Relaxed structures from a DFT study of Mg on Si's site next to interstitial O in Si3N4 (P63/m)

They can include metastable forms and reference structures, such as a clean host or a free molecule. Learned potentials proposed many of the starting structures, and made any amorphous part.

A periodic cell (MgN96OSi71, charge -1, net moment 1 μB), relaxed in HSE06:
169
Lattice="0 -13.1593 0 11.3963 -6.5797 0 -3.7988 6.5797 11.6104" pbc="T T T"
N 8.61 -15.315 0.734
Si 5.385 -14.678 0.732
Si 10.02 -14.32 0.733
N 5.199 -12.953 0.724
N 1.367 -11.198 0.721
N 8.971 -11.192 0.747
Si -0.225 -10.504 0.726
Si 7.387 -10.469 0.741
N -0.014 -8.791 0.709
N 7.601 -8.763 0.694
N 4.816 -8.747 0.695
Si 1.565 -8.109 0.701
Si 9.195 -8.094 0.728
Si 6.23 -7.686 0.681
N 1.415 -6.385 0.72
N 9.031 -6.371 0.716
N 5.175 -4.514 0.686
Si 3.581 -3.886 0.718
N 1.038 -2.191 0.711
N 3.789 -2.173 0.729
Si 2.414 -1.146 0.719
N 6.278 -6.641 1.947
Si 3.946 -9.284 2.072
N 2.369 -8.601 2.145
Si 6.02 -5.018 2.132
N 10.37 -17.584 2.177
Si 7.815 -15.801 2.191
N 6.228 -15.102 2.182
N 2.378 -13.368 2.174
N 10.035 -13.383 2.176
Si 5.189 -12.013 2.177
Si 2.194 -11.651 2.173
Si 9.827 -11.668 2.181
N 3.796 -10.982 2.172
N 6.575 -10.989 2.186
N 10.083 -8.521 2.154
Si 1.398 -5.441 2.178
Si 8.941 -5.434 2.176
N 0.017 -4.401 2.175
N 2.794 -4.414 2.175
N 7.614 -4.335 2.184
Si 0.234 -2.686 2.164
N 8.614 -15.284 3.636
Si 5.387 -14.679 3.633
Si 10.034 -14.309 3.639
N 5.193 -12.955 3.63
N 8.986 -11.33 3.634
N 1.367 -11.195 3.622
Si -0.227 -10.504 3.626
Si 7.448 -10.53 3.63
N 7.776 -8.924 3.625
N -0.007 -8.793 3.633
N 4.546 -8.649 3.63
Si 1.58 -8.127 3.63
Si 9.231 -8.14 3.624
Mg 6.467 -7.545 3.628
O 4.226 -7.355 3.629
N 1.417 -6.399 3.629
N 8.965 -6.397 3.627
N 5.208 -4.582 3.631
Si 3.615 -3.924 3.63
N 1.04 -2.2 3.621
N 3.802 -2.199 3.627
Si 2.423 -1.166 3.619
Si 5.189 -12.014 5.083
Si 2.194 -11.651 5.071
N 3.797 -10.982 5.082
N 6.575 -10.989 5.075
N 2.369 -8.6 5.115
N -1.361 -6.804 5.104
Si 1.398 -5.441 5.081
Si 8.941 -5.433 5.079
Si -1.569 -5.089 5.087
Si 6.02 -5.017 5.13
N 0.017 -4.402 5.08
N 2.794 -4.415 5.084
N 7.615 -4.334 5.082
Si 0.233 -2.687 5.077
Si 7.816 -2.64 5.082
N -1.314 -1.943 5.093
N 6.229 -1.943 5.084
N 2.378 -0.208 5.062
N -1.026 2.156 5.075
Si 3.946 -9.285 5.187
N 6.277 -6.641 5.31
N 8.61 -15.312 6.541
N 5.2 -12.954 6.536
N 1.367 -11.195 6.521
N 8.969 -11.196 6.522
Si -0.224 -10.502 6.526
Si 7.386 -10.47 6.521
Si 9.193 -8.094 6.519
Si -1.376 -7.739 6.55
N 1.413 -6.384 6.54
N 9.031 -6.37 6.538
Si 3.582 -3.887 6.542
N 1.039 -2.194 6.528
N 3.79 -2.174 6.522
Si 5.386 -1.519 6.535
Si 2.414 -1.147 6.515
N -0.013 -8.789 6.56
N 7.6 -8.763 6.558
N 4.816 -8.747 6.565
Si 1.566 -8.108 6.558
Si 6.229 -7.685 6.575
N 5.177 -4.514 6.576
Si 5.177 -12.002 7.982
N 3.795 -10.962 7.984
N 6.578 -10.983 7.976
Si 4.011 -9.247 8.015
N 2.421 -8.55 8.002
N -1.406 -6.78 7.991
Si 1.378 -5.426 7.986
Si -1.597 -5.058 7.978
Si 5.997 -5.054 7.999
N -0.005 -4.392 7.977
N 2.774 -4.403 7.991
N 7.596 -4.386 7.99
Si 0.209 -2.679 7.966
Si 7.804 -2.673 7.982
N -1.371 -1.972 7.975
N 6.227 -1.957 7.985
N 2.379 -0.196 7.953
Si -2.423 1.152 7.981
Si 2.203 1.525 7.975
N -1.024 2.175 7.984
N 6.164 -6.776 8.056
Si 7.379 -10.481 9.429
N -0.004 -8.766 9.446
N 7.592 -8.77 9.443
Si 1.587 -8.096 9.449
Si -1.384 -7.73 9.437
N 1.405 -6.371 9.439
N -2.432 -4.606 9.428
Si 3.584 -3.901 9.442
N 1.019 -2.182 9.408
N 3.794 -2.188 9.413
Si -2.213 -1.521 9.419
Si 5.387 -1.517 9.434
Si 2.413 -1.15 9.395
N -2.388 0.203 9.433
N 5.203 0.207 9.43
N 1.369 1.986 9.417
Si -0.216 2.678 9.43
N -2.78 4.406 9.431
N 4.817 -8.76 9.464
Si 6.212 -7.729 9.47
N 5.168 -4.597 9.457
N 2.364 -0.198 10.81
Si 5.173 -12.009 10.884
N 3.794 -10.969 10.888
N 6.574 -10.988 10.878
Si 4.003 -9.257 10.906
N 2.427 -8.537 10.894
N -1.418 -6.776 10.882
N 6.192 -6.778 10.912
Si 1.38 -5.42 10.889
Si -1.595 -5.054 10.878
Si 6.001 -5.056 10.901
N -0.004 -4.382 10.879
N 2.779 -4.401 10.896
N 7.595 -4.389 10.888
Si 0.212 -2.666 10.856
Si 7.809 -2.676 10.88
N -1.379 -1.976 10.869
N 6.229 -1.966 10.879
Si -2.421 1.152 10.883
Si 2.197 1.524 10.875
N -1.026 2.179 10.88

A periodic cell (MgN96OSi71, charge -2), relaxed in HSE06:
169
Lattice="0 -13.1593 0 11.3963 -6.5797 0 -3.7988 6.5797 11.6104" pbc="T T T"
N 8.609 -15.306 0.728
Si 5.389 -14.68 0.731
Si 10.02 -14.311 0.732
N 5.206 -12.958 0.719
N 1.358 -11.209 0.718
N 8.972 -11.192 0.74
Si -0.224 -10.496 0.726
Si 7.386 -10.472 0.738
N -0.019 -8.783 0.697
N 7.604 -8.769 0.677
N 4.816 -8.747 0.71
Si 1.566 -8.114 0.705
Si 9.191 -8.093 0.73
Si 6.233 -7.691 0.692
N 1.415 -6.384 0.721
N 9.056 -6.367 0.716
N 5.18 -4.522 0.692
Si 3.588 -3.891 0.722
N 1.03 -2.185 0.714
N 3.792 -2.176 0.728
Si 2.414 -1.149 0.722
N 6.357 -6.636 1.937
N 3.791 -11.002 2.142
Si 3.948 -9.285 2.116
N 2.352 -8.64 2.126
Si 6.04 -5.03 2.135
N 10.374 -17.559 2.178
Si 7.826 -15.793 2.192
N 6.233 -15.102 2.182
N 2.376 -13.376 2.175
N 10.031 -13.372 2.174
Si 5.187 -12.012 2.174
Si 2.196 -11.653 2.172
Si 9.821 -11.656 2.183
N 6.581 -10.998 2.18
N 10.059 -8.529 2.163
Si 1.395 -5.436 2.179
Si 8.952 -5.428 2.18
N 0.014 -4.393 2.17
N 2.795 -4.412 2.175
N 7.627 -4.324 2.184
Si 0.218 -2.677 2.169
N 8.631 -15.272 3.634
Si 5.387 -14.679 3.631
Si 10.065 -14.304 3.637
N 5.194 -12.957 3.629
N 8.98 -11.288 3.632
N 1.367 -11.209 3.624
Si -0.21 -10.478 3.627
Si 7.428 -10.484 3.629
N 7.708 -8.865 3.624
N 0.033 -8.769 3.632
N 4.577 -8.796 3.629
Si 1.659 -8.098 3.629
Si 9.18 -8.12 3.624
Mg 6.195 -7.584 3.627
O 4.157 -7.384 3.625
N 1.395 -6.381 3.628
N 9.021 -6.374 3.628
N 5.221 -4.587 3.629
Si 3.626 -3.936 3.629
N 1.031 -2.195 3.622
N 3.804 -2.206 3.626
Si 2.422 -1.172 3.62
Si 5.187 -12.013 5.084
Si 2.196 -11.654 5.075
N 3.791 -11.003 5.112
N 6.581 -10.998 5.077
Si 3.948 -9.286 5.143
N 2.353 -8.638 5.132
N -1.365 -6.792 5.102
Si 1.395 -5.436 5.077
Si 8.953 -5.427 5.075
Si -1.576 -5.077 5.082
Si 6.04 -5.029 5.124
N 0.013 -4.394 5.083
N 2.796 -4.413 5.083
N 7.627 -4.323 5.081
Si 0.217 -2.678 5.075
Si 7.826 -2.633 5.077
N -1.338 -1.95 5.086
N 6.233 -1.942 5.081
N 2.375 -0.217 5.064
N -1.023 2.182 5.076
N 6.354 -6.636 5.316
N 8.61 -15.302 6.542
N 5.208 -12.959 6.538
N 1.359 -11.206 6.528
N 8.97 -11.196 6.525
Si -0.222 -10.494 6.527
Si 7.384 -10.472 6.52
N 4.815 -8.748 6.549
Si 9.189 -8.093 6.518
Si -1.375 -7.73 6.547
N 1.413 -6.383 6.536
N 9.056 -6.366 6.539
Si 3.589 -3.893 6.537
N 1.03 -2.19 6.528
N 3.792 -2.178 6.522
Si 5.389 -1.522 6.533
Si 2.414 -1.152 6.515
N -0.017 -8.781 6.572
N 7.602 -8.769 6.571
Si 1.568 -8.112 6.553
Si 6.232 -7.69 6.562
N 5.182 -4.521 6.568
Si 5.177 -12.004 7.982
N 3.796 -10.964 7.99
N 6.579 -10.987 7.978
Si 4.015 -9.245 7.997
N 2.421 -8.551 8.001
N -1.405 -6.777 7.994
Si 1.38 -5.428 7.981
Si -1.596 -5.055 7.978
Si 6.002 -5.061 7.991
N -0.002 -4.392 7.977
N 2.777 -4.406 7.987
N 7.6 -4.388 7.988
Si 0.208 -2.678 7.971
Si 7.807 -2.674 7.98
N -1.371 -1.973 7.976
N 6.228 -1.962 7.986
N 2.383 -0.2 7.955
Si -2.416 1.152 7.98
Si 2.204 1.522 7.976
N -1.024 2.183 7.989
N 6.165 -6.781 8.052
Si 7.379 -10.48 9.428
N -0.002 -8.766 9.449
N 7.594 -8.769 9.442
Si 1.59 -8.097 9.446
Si -1.381 -7.73 9.438
N 1.406 -6.373 9.436
N -2.431 -4.606 9.429
Si 3.587 -3.904 9.438
N 1.019 -2.184 9.414
N 3.795 -2.191 9.408
Si -2.211 -1.521 9.421
Si 5.387 -1.52 9.434
Si 2.413 -1.153 9.398
N -2.384 0.204 9.433
N 5.207 0.204 9.431
N 1.371 1.981 9.422
Si -0.212 2.678 9.434
N -2.779 4.407 9.431
N 4.816 -8.762 9.456
Si 6.211 -7.731 9.465
N 5.172 -4.597 9.45
N 2.366 -0.204 10.812
Si 5.18 -12.01 10.886
N 3.798 -10.973 10.89
N 6.573 -10.981 10.875
Si 4.006 -9.26 10.901
N 2.429 -8.542 10.891
N -1.414 -6.778 10.883
N 6.191 -6.776 10.906
Si 1.379 -5.422 10.887
Si -1.595 -5.054 10.88
Si 6.004 -5.055 10.897
N -0.003 -4.383 10.874
N 2.781 -4.407 10.889
N 7.599 -4.389 10.884
Si 0.215 -2.663 10.873
Si 7.808 -2.675 10.88
N -1.379 -1.976 10.868
N 6.229 -1.968 10.879
Si -2.418 1.15 10.885
Si 2.201 1.515 10.881
N -1.023 2.179 10.883

A periodic cell (MgN96OSi71, charge -2), relaxed in HSE06:
169
Lattice="0 -13.1593 0 11.3963 -6.5797 0 -3.7988 6.5797 11.6104" pbc="T T T"
N 8.607 -15.31 0.732
Si 5.394 -14.684 0.738
Si 10.015 -14.312 0.73
N 5.213 -12.96 0.723
N 1.355 -11.22 0.716
N 8.967 -11.191 0.742
Si -0.223 -10.497 0.725
Si 7.384 -10.466 0.739
N -0.032 -8.786 0.672
N 4.82 -8.766 0.695
N 7.598 -8.759 0.689
Si 1.551 -8.124 0.689
Si 9.188 -8.088 0.732
Si 6.217 -7.691 0.692
N 1.414 -6.388 0.721
N 9.039 -6.362 0.723
N 5.182 -4.515 0.691
Si 3.587 -3.889 0.72
N 1.031 -2.182 0.713
N 3.795 -2.175 0.731
Si 2.417 -1.148 0.722
N 6.244 -6.657 1.967
Si 3.933 -9.3 2.083
N 2.329 -8.714 2.068
Si 6.027 -5.03 2.14
N 10.383 -17.546 2.186
Si 7.837 -15.801 2.2
N 6.241 -15.108 2.188
N 2.384 -13.374 2.174
N 10.037 -13.376 2.172
Si 5.196 -12.021 2.178
Si 2.197 -11.651 2.173
Si 9.823 -11.664 2.18
N 3.805 -11.009 2.156
N 6.578 -10.988 2.186
N 10.061 -8.52 2.161
Si 1.387 -5.428 2.176
Si 8.97 -5.416 2.185
N 0.008 -4.385 2.164
N 2.791 -4.406 2.171
N 7.623 -4.338 2.184
Si 0.219 -2.672 2.167
N 8.665 -15.287 3.636
Si 5.392 -14.689 3.634
Si 10.126 -14.317 3.637
N 5.209 -12.965 3.631
N 8.985 -11.301 3.633
N 1.372 -11.223 3.624
Si 7.443 -10.504 3.63
Si -0.177 -10.431 3.626
N 7.722 -8.884 3.624
N 0.114 -8.74 3.632
N 4.442 -8.65 3.629
Si 9.188 -8.118 3.622
Si 1.861 -8.027 3.629
Mg 6.221 -7.642 3.628
O 3.683 -7.395 3.628
N 1.368 -6.35 3.629
N 9.01 -6.375 3.627
N 5.214 -4.573 3.63
Si 3.616 -3.931 3.629
N 1.031 -2.19 3.621
N 3.804 -2.203 3.628
Si 2.425 -1.167 3.621
Si 5.196 -12.022 5.083
Si 2.197 -11.652 5.074
N 3.805 -11.01 5.1
N 6.578 -10.988 5.074
N -1.359 -6.796 5.105
Si 1.387 -5.427 5.081
Si 8.97 -5.414 5.068
Si -1.574 -5.085 5.085
Si 6.027 -5.028 5.12
N 0.007 -4.385 5.09
N 2.791 -4.407 5.088
N 7.623 -4.336 5.08
Si 0.218 -2.673 5.074
Si 7.837 -2.64 5.073
N -1.336 -1.941 5.083
N 6.241 -1.948 5.082
N 2.385 -0.216 5.066
N -1.014 2.195 5.067
Si 3.933 -9.301 5.175
N 2.329 -8.713 5.189
N 6.242 -6.657 5.288
N 8.606 -15.306 6.544
N 5.215 -12.962 6.539
N 1.355 -11.22 6.53
N 8.965 -11.195 6.524
Si -0.221 -10.496 6.527
Si 7.382 -10.465 6.521
Si 9.186 -8.087 6.511
Si -1.381 -7.732 6.549
N 1.414 -6.387 6.537
N 9.038 -6.36 6.529
Si 3.588 -3.89 6.54
N 1.032 -2.186 6.526
N 3.796 -2.177 6.526
Si 5.395 -1.526 6.534
Si 2.417 -1.151 6.516
N -0.03 -8.785 6.595
N 4.82 -8.767 6.563
N 7.596 -8.759 6.558
Si 1.553 -8.123 6.568
Si 6.215 -7.69 6.563
N 5.184 -4.512 6.57
Si 5.176 -12.006 7.982
N 3.792 -10.968 7.99
N 6.576 -10.985 7.977
Si 4.007 -9.25 8.009
N 2.417 -8.552 8.016
N -1.411 -6.776 7.996
N 6.16 -6.776 8.047
Si 1.379 -5.431 7.982
Si -1.599 -5.055 7.978
Si 5.998 -5.054 7.993
N -0.005 -4.392 7.977
N 2.775 -4.405 7.989
N 7.596 -4.386 7.99
Si 0.206 -2.677 7.965
Si 7.805 -2.673 7.982
N -1.373 -1.969 7.965
N 6.227 -1.962 7.99
N 2.386 -0.203 7.959
Si -2.422 1.154 7.977
Si 2.199 1.517 7.977
N -1.026 2.176 7.987
Si 7.376 -10.48 9.428
N 7.589 -8.768 9.43
Si -1.383 -7.731 9.438
N 1.404 -6.372 9.44
N -2.435 -4.606 9.429
Si 3.583 -3.903 9.441
N 1.016 -2.184 9.408
N 3.793 -2.191 9.415
Si -2.215 -1.52 9.41
Si 5.385 -1.519 9.436
Si 2.411 -1.153 9.401
N -2.392 0.204 9.429
N 5.203 0.205 9.432
N 1.367 1.978 9.421
Si -0.216 2.676 9.432
N -2.781 4.406 9.433
N -0.005 -8.768 9.455
N 4.815 -8.763 9.461
Si 1.587 -8.097 9.456
Si 6.208 -7.729 9.463
N 5.169 -4.594 9.453
N 2.363 -0.201 10.817
Si 5.175 -12.008 10.887
N 3.795 -10.971 10.887
N 6.573 -10.987 10.875
Si 4.005 -9.259 10.906
N 2.428 -8.542 10.897
N -1.413 -6.78 10.882
N 6.184 -6.774 10.903
Si 1.378 -5.422 10.89
Si -1.599 -5.059 10.879
Si 6 -5.054 10.898
N -0.008 -4.387 10.875
N 2.778 -4.404 10.893
N 7.596 -4.389 10.886
Si 0.207 -2.668 10.86
Si 7.807 -2.674 10.882
N -1.384 -1.976 10.851
N 6.227 -1.965 10.883
Si -2.42 1.147 10.885
Si 2.198 1.52 10.879
N -1.025 2.177 10.883

A periodic cell (MgN96OSi71, charge -1, net moment 1 μB), relaxed in DD-r2SCAN (24.8% exact exchange):
169
Lattice="0 -13.1054 0 11.3496 -6.5527 0 -3.7832 6.5527 11.5686" pbc="T T T"
N 8.573 -15.256 0.731
Si 5.362 -14.615 0.729
Si 9.976 -14.264 0.73
N 5.176 -12.897 0.722
N 1.364 -11.154 0.719
N 8.936 -11.149 0.744
Si -0.221 -10.462 0.723
Si 7.36 -10.428 0.738
N -0.014 -8.756 0.706
N 4.793 -8.714 0.693
N 7.57 -8.728 0.692
Si 1.557 -8.074 0.699
Si 9.156 -8.059 0.725
Si 6.201 -7.658 0.681
N 1.408 -6.357 0.717
N 8.991 -6.343 0.713
N 5.156 -4.499 0.685
Si 3.57 -3.873 0.715
N 1.032 -2.184 0.708
N 3.774 -2.165 0.727
Si 2.402 -1.144 0.717
N 6.245 -6.621 1.943
Si 3.927 -9.243 2.068
N 2.357 -8.564 2.138
N 10.04 -8.486 2.147
Si 5.995 -5.003 2.126
N 10.33 -17.512 2.169
Si 7.78 -15.738 2.183
N 6.2 -15.04 2.174
N 2.37 -13.315 2.167
N 9.993 -13.332 2.168
Si 5.169 -11.961 2.17
Si 2.187 -11.605 2.166
Si 9.787 -11.624 2.173
N 3.781 -10.934 2.167
N 6.55 -10.944 2.177
Si 1.393 -5.418 2.17
Si 8.907 -5.411 2.168
N 0.017 -4.384 2.167
N 2.784 -4.396 2.168
N 7.583 -4.32 2.175
Si 0.231 -2.675 2.157
N 8.576 -15.225 3.623
Si 5.364 -14.617 3.62
Si 9.989 -14.254 3.626
N 5.171 -12.899 3.617
N 8.951 -11.285 3.621
N 1.364 -11.151 3.61
Si -0.223 -10.463 3.613
Si 7.42 -10.489 3.617
N 7.748 -8.89 3.612
N -0.009 -8.758 3.62
N 4.53 -8.608 3.617
Si 1.568 -8.092 3.617
Si 9.193 -8.104 3.611
Mg 6.434 -7.527 3.615
O 4.194 -7.317 3.616
N 1.41 -6.372 3.616
N 8.93 -6.369 3.614
N 5.188 -4.566 3.618
Si 3.603 -3.909 3.617
N 1.034 -2.193 3.608
N 3.787 -2.19 3.614
Si 2.412 -1.164 3.607
N 2.369 -0.21 5.045
Si 5.169 -11.962 5.064
Si 2.187 -11.605 5.053
N 3.782 -10.935 5.062
N 6.55 -10.944 5.057
N 2.357 -8.563 5.095
N -1.357 -6.78 5.085
Si 1.393 -5.418 5.062
Si 8.907 -5.41 5.06
Si -1.563 -5.072 5.069
Si 5.996 -5.002 5.11
N 0.016 -4.384 5.062
N 2.785 -4.397 5.066
N 7.583 -4.319 5.064
Si 0.23 -2.676 5.059
Si 7.78 -2.631 5.064
N -1.311 -1.934 5.075
N 6.201 -1.935 5.066
N -1.02 2.148 5.057
Si 3.928 -9.244 5.166
N 6.244 -6.621 5.287
N 8.573 -15.253 6.518
N 5.177 -12.898 6.511
N 1.364 -11.151 6.498
N 8.935 -11.152 6.499
Si -0.22 -10.461 6.503
Si 7.358 -10.428 6.498
N -0.014 -8.754 6.536
N 4.793 -8.713 6.54
N 7.569 -8.728 6.534
Si 1.558 -8.073 6.534
Si 9.154 -8.059 6.496
Si -1.373 -7.711 6.526
Si 6.201 -7.657 6.55
N 1.407 -6.356 6.516
N 8.992 -6.343 6.515
Si 3.571 -3.873 6.518
N 1.032 -2.187 6.505
N 3.774 -2.167 6.499
Si 5.362 -1.511 6.511
Si 2.403 -1.146 6.492
N 5.158 -4.499 6.552
N 6.553 -10.937 7.948
Si -1.589 -5.041 7.949
N -0.005 -4.375 7.948
Si 0.206 -2.668 7.938
N -1.367 -1.963 7.947
N 2.37 -0.199 7.926
Si 2.194 1.515 7.947
Si 5.157 -11.952 7.954
N 3.779 -10.918 7.955
Si 3.991 -9.209 7.986
N 2.409 -8.515 7.973
N -1.4 -6.756 7.962
N 6.14 -6.752 8.026
Si 1.374 -5.403 7.957
Si 5.974 -5.037 7.97
N 2.764 -4.384 7.962
N 7.564 -4.369 7.962
Si 7.769 -2.662 7.954
N 6.199 -1.948 7.956
Si -2.412 1.148 7.953
N -1.018 2.166 7.955
Si 7.351 -10.44 9.396
N -0.005 -8.731 9.411
N 4.795 -8.726 9.429
N 7.561 -8.735 9.409
Si 1.579 -8.061 9.415
Si -1.38 -7.701 9.403
Si 6.185 -7.7 9.435
N 1.399 -6.344 9.405
N -2.42 -4.589 9.394
N 5.149 -4.58 9.423
Si 3.572 -3.886 9.408
N 1.013 -2.175 9.375
N 3.779 -2.18 9.38
Si -2.205 -1.513 9.386
Si 5.363 -1.509 9.4
Si 2.401 -1.148 9.362
N -2.379 0.204 9.399
N 5.181 0.208 9.396
N 1.366 1.975 9.383
Si -0.212 2.665 9.397
N -2.771 4.386 9.397
Si 5.153 -11.958 10.845
N 3.779 -10.925 10.848
N 6.549 -10.943 10.839
N -1.411 -6.752 10.843
Si 1.376 -5.397 10.849
Si -1.588 -5.037 10.839
N -0.004 -4.365 10.84
N 7.564 -4.372 10.849
Si 0.208 -2.656 10.817
Si 7.774 -2.665 10.841
N -1.376 -1.968 10.83
N 6.202 -1.958 10.84
N 2.355 -0.2 10.773
Si -2.409 1.148 10.844
Si 2.189 1.514 10.836
N -1.02 2.17 10.841
Si 3.984 -9.219 10.866
N 2.415 -8.501 10.855
N 6.166 -6.754 10.872
Si 5.978 -5.039 10.862
N 2.769 -4.383 10.856

A periodic cell (MgN96OSi71, charge -2), relaxed in DD-r2SCAN (24.8% exact exchange):
169
Lattice="0 -13.1054 0 11.3496 -6.5527 0 -3.7832 6.5527 11.5686" pbc="T T T"
N 8.569 -15.251 0.729
Si 5.37 -14.623 0.735
Si 9.972 -14.258 0.727
N 5.191 -12.907 0.72
N 1.352 -11.176 0.713
N 8.932 -11.149 0.739
Si -0.219 -10.456 0.722
Si 7.356 -10.426 0.736
N -0.031 -8.752 0.671
N 4.797 -8.734 0.693
N 7.567 -8.727 0.686
Si 1.545 -8.09 0.688
Si 9.149 -8.054 0.729
Si 6.189 -7.665 0.691
N 1.408 -6.361 0.719
N 9.001 -6.336 0.721
N 5.163 -4.501 0.689
Si 3.575 -3.877 0.718
N 1.024 -2.176 0.711
N 3.779 -2.169 0.728
Si 2.405 -1.148 0.719
N 6.219 -6.635 1.959
N 3.788 -10.966 2.148
Si 3.916 -9.264 2.077
N 2.321 -8.673 2.063
Si 6.003 -5.014 2.133
N 10.343 -17.475 2.178
Si 7.801 -15.738 2.191
N 6.213 -15.047 2.179
N 2.374 -13.325 2.166
N 9.995 -13.325 2.164
Si 5.175 -11.971 2.17
Si 2.189 -11.61 2.165
Si 9.782 -11.62 2.173
N 6.552 -10.944 2.177
N 10.016 -8.487 2.154
Si 1.383 -5.406 2.168
Si 8.935 -5.393 2.177
N 0.007 -4.369 2.156
N 2.781 -4.389 2.164
N 7.591 -4.322 2.175
Si 0.214 -2.663 2.16
N 8.625 -15.228 3.623
Si 5.369 -14.627 3.621
Si 10.08 -14.262 3.624
N 5.186 -12.911 3.617
N 8.949 -11.255 3.62
N 1.369 -11.179 3.611
Si 7.412 -10.46 3.616
Si -0.174 -10.392 3.613
N 7.688 -8.847 3.611
N 0.11 -8.707 3.619
N 4.43 -8.63 3.616
Si 9.146 -8.084 3.61
Si 1.848 -7.995 3.616
Mg 6.186 -7.612 3.615
O 3.686 -7.364 3.615
N 1.366 -6.324 3.616
N 8.973 -6.347 3.614
N 5.194 -4.558 3.617
Si 3.604 -3.918 3.616
N 1.024 -2.185 3.608
N 3.788 -2.196 3.615
Si 2.413 -1.168 3.608
N 2.374 -0.22 5.048
N -1.007 2.185 5.049
Si 5.175 -11.972 5.065
Si 2.189 -11.61 5.056
N 3.788 -10.967 5.082
N 6.552 -10.944 5.056
N -1.354 -6.772 5.086
Si 1.383 -5.405 5.062
Si 8.935 -5.392 5.05
Si -1.568 -5.068 5.066
Si 6.003 -5.013 5.101
N 0.006 -4.37 5.071
N 2.782 -4.39 5.069
N 7.592 -4.321 5.062
Si 0.213 -2.664 5.056
Si 7.801 -2.631 5.055
N -1.334 -1.935 5.065
N 6.213 -1.941 5.064
Si 3.916 -9.265 5.155
N 2.321 -8.672 5.168
N 6.217 -6.634 5.27
N 8.569 -15.247 6.52
N 5.193 -12.908 6.515
N 1.352 -11.176 6.506
N 8.93 -11.152 6.501
Si -0.218 -10.455 6.504
Si 7.354 -10.426 6.497
N 4.797 -8.734 6.539
N 7.565 -8.726 6.535
Si 1.546 -8.089 6.543
Si 9.147 -8.053 6.488
Si -1.377 -7.704 6.525
Si 6.188 -7.664 6.538
N 1.407 -6.361 6.513
N 9 -6.334 6.506
N 5.165 -4.498 6.546
Si 3.576 -3.877 6.515
N 1.024 -2.18 6.502
N 3.78 -2.171 6.502
Si 5.371 -1.519 6.51
Si 2.405 -1.151 6.493
N -0.03 -8.75 6.569
N 6.551 -10.941 7.948
Si -1.592 -5.04 7.949
N -0.005 -4.376 7.948
Si 0.202 -2.668 7.936
N -1.37 -1.962 7.937
N 2.375 -0.207 7.93
Si -2.411 1.15 7.949
Si 2.191 1.506 7.948
Si 5.156 -11.956 7.953
N 3.776 -10.925 7.961
Si 3.987 -9.214 7.98
N 2.405 -8.518 7.986
N -1.405 -6.753 7.967
N 6.135 -6.753 8.018
Si 1.374 -5.409 7.953
Si 5.974 -5.039 7.964
N 2.766 -4.388 7.959
N 7.564 -4.37 7.961
Si 7.77 -2.664 7.953
N 6.199 -1.955 7.961
N -1.02 2.167 7.958
Si 7.348 -10.44 9.395
N -0.005 -8.735 9.421
N 4.793 -8.73 9.427
N 7.558 -8.735 9.397
Si 1.579 -8.064 9.421
Si -1.379 -7.704 9.404
Si 6.18 -7.702 9.428
N 1.398 -6.346 9.406
N -2.423 -4.59 9.395
N 5.149 -4.579 9.418
Si 3.571 -3.89 9.406
N 1.01 -2.179 9.375
N 3.778 -2.184 9.381
Si -2.208 -1.513 9.376
Si 5.362 -1.512 9.402
Si 2.399 -1.153 9.368
N -2.382 0.204 9.395
N 5.181 0.204 9.399
N 1.363 1.967 9.387
Si -0.213 2.662 9.399
N -2.772 4.384 9.399
Si 5.155 -11.959 10.848
N 3.779 -10.928 10.848
N 6.547 -10.943 10.836
N -1.407 -6.758 10.843
Si -1.592 -5.043 10.84
N -0.008 -4.371 10.836
N 7.564 -4.373 10.847
Si 0.203 -2.659 10.821
Si 7.772 -2.665 10.843
N -1.38 -1.969 10.813
N 6.199 -1.958 10.843
N 2.354 -0.205 10.779
Si -2.409 1.143 10.846
Si 2.189 1.509 10.84
N -1.019 2.167 10.844
Si 3.985 -9.222 10.866
N 2.416 -8.508 10.857
N 6.158 -6.751 10.863
Si 1.373 -5.4 10.851
Si 5.976 -5.038 10.859
N 2.768 -4.387 10.853
